Relaxed structures: In0.3125Ga0.6875P/Al0.0625Ga0.9375As on Al0.25Ga0.75As(001)

Each layer is strained to the substrate's lattice, and an alloy is one quasirandom cell.

Bulk In0.3125Ga0.6875P, strained in its (001) plane (11 Ga, 5 In and 16 P atoms), relaxed in r2SCAN+rVV10:
32
Lattice="7.9974 0 0 0 7.9974 0 0 0 11.006" pbc="T T T"
In 0.005 4.034 0.688
Ga 3.999 4.041 0.687
In 0.007 7.958 0.687
In 3.994 7.967 0.686
P 5.903 4.111 2.087
P 2.001 0.004 2.241
P 2.095 3.998 2.151
P 6 7.89 2.178
Ga 2.019 2.016 3.531
In 5.984 2.022 3.517
Ga 2.017 5.983 3.514
Ga 5.981 5.98 3.513
P 4.012 5.995 4.843
P 7.984 5.979 4.819
P 0.093 2.009 4.924
P 3.908 2 4.95
Ga 0 4.027 6.189
Ga 3.997 4.031 6.191
Ga 0.001 7.96 6.191
Ga 3.997 7.962 6.193
P 5.981 0 7.537
P 5.995 3.997 7.513
P 2 4.102 7.459
P 2.011 7.891 7.484
In 2.019 2.014 8.87
Ga 5.977 2.017 8.872
Ga 2.014 5.98 8.855
Ga 5.981 5.98 8.856
P 0.011 5.995 10.116
P 7.897 1.997 10.229
P 3.983 5.908 10.205
P 4.095 2.1 10.321

A superlattice of the two layers (2 Al, 24 As, 37 Ga, 9 In and 24 P atoms), relaxed in r2SCAN:
96
Lattice="7.9974 0 0 0 7.9974 0 0 0 33.4476" pbc="T T T"
In 0.027 4.017 0.729
Ga 3.967 4.023 0.745
In 0.034 7.979 0.725
In 3.966 7.983 0.726
P 5.903 4.092 2.1
P 2.087 3.995 2.217
P 6 7.902 2.184
P 2 0.005 2.302
In 5.984 2.017 3.546
Ga 5.98 5.98 3.515
Ga 2.018 2.013 3.585
Ga 2.014 5.984 3.561
P 7.973 5.978 4.84
P 4.02 5.994 4.863
P 0.087 2.007 4.957
P 3.914 1.998 4.982
Ga 4.002 4.031 6.211
Ga 7.994 4.028 6.208
Ga 4.001 7.959 6.213
Ga 7.994 7.957 6.21
P 5.997 3.997 7.529
P 2 4.102 7.47
P 2.011 7.89 7.493
P 5.982 0 7.553
In 2.019 2.012 8.878
Ga 5.98 2.016 8.879
Ga 2.014 5.98 8.859
Ga 5.984 5.981 8.861
P 0.012 5.996 10.115
P 7.896 1.995 10.235
P 3.987 5.91 10.198
P 4.099 2.099 10.32
In 0.005 4.038 11.69
Ga 4.005 4.046 11.677
In 0.006 7.952 11.693
In 4.002 7.963 11.683
P 2.104 4.004 13.126
P 5.901 4.122 13.083
P 2.009 0.002 13.226
P 5.999 7.879 13.187
Ga 2.031 2.025 14.492
In 5.983 2.028 14.492
Ga 2.027 5.979 14.491
Ga 5.977 5.973 14.532
P 0.014 5.971 15.807
P 0.107 2.023 15.873
P 3.905 2.004 15.92
P 3.989 5.992 15.854
Al 0.027 7.983 17.12
Ga 0.029 4.013 17.168
Ga 3.975 4.013 17.186
Ga 3.973 7.983 17.179
As 6.013 0 18.528
As 6.005 3.998 18.55
As 1.997 4.016 18.605
As 1.984 7.979 18.583
Ga 1.997 1.994 19.974
Ga 6.001 1.995 19.95
Ga 1.998 6.002 20.002
Ga 6.002 6.002 19.952
As 4.005 1.998 21.367
As 7.992 1.998 21.371
As 4.011 6 21.376
As 7.986 6 21.381
Ga 4.003 0.002 22.778
Ga 7.993 0.002 22.778
Ga 4.003 3.997 22.777
Ga 7.993 3.997 22.777
As 1.998 0 24.177
As 5.999 0.001 24.184
As 1.998 3.999 24.18
As 5.999 3.998 24.187
Ga 1.995 1.997 25.584
Ga 6.001 1.998 25.586
Ga 1.995 6 25.587
Ga 6.001 6 25.588
As 4 1.995 26.98
As 7.994 1.988 26.999
As 3.999 6.002 26.986
As 7.996 6.011 27.006
Ga 4 0.003 28.393
Al 7.991 0.005 28.434
Ga 4.001 3.995 28.377
Ga 7.992 3.996 28.387
As 2.02 0.012 29.814
As 5.971 0.004 29.833
As 2.004 3.991 29.771
As 5.99 3.996 29.791
Ga 2.023 2.023 31.217
Ga 5.968 2.021 31.231
Ga 2.02 5.98 31.176
Ga 5.967 5.978 31.22
As 0.018 5.996 32.531
As 0.003 2.002 32.569
As 3.968 5.905 32.636
As 3.988 2.1 32.675
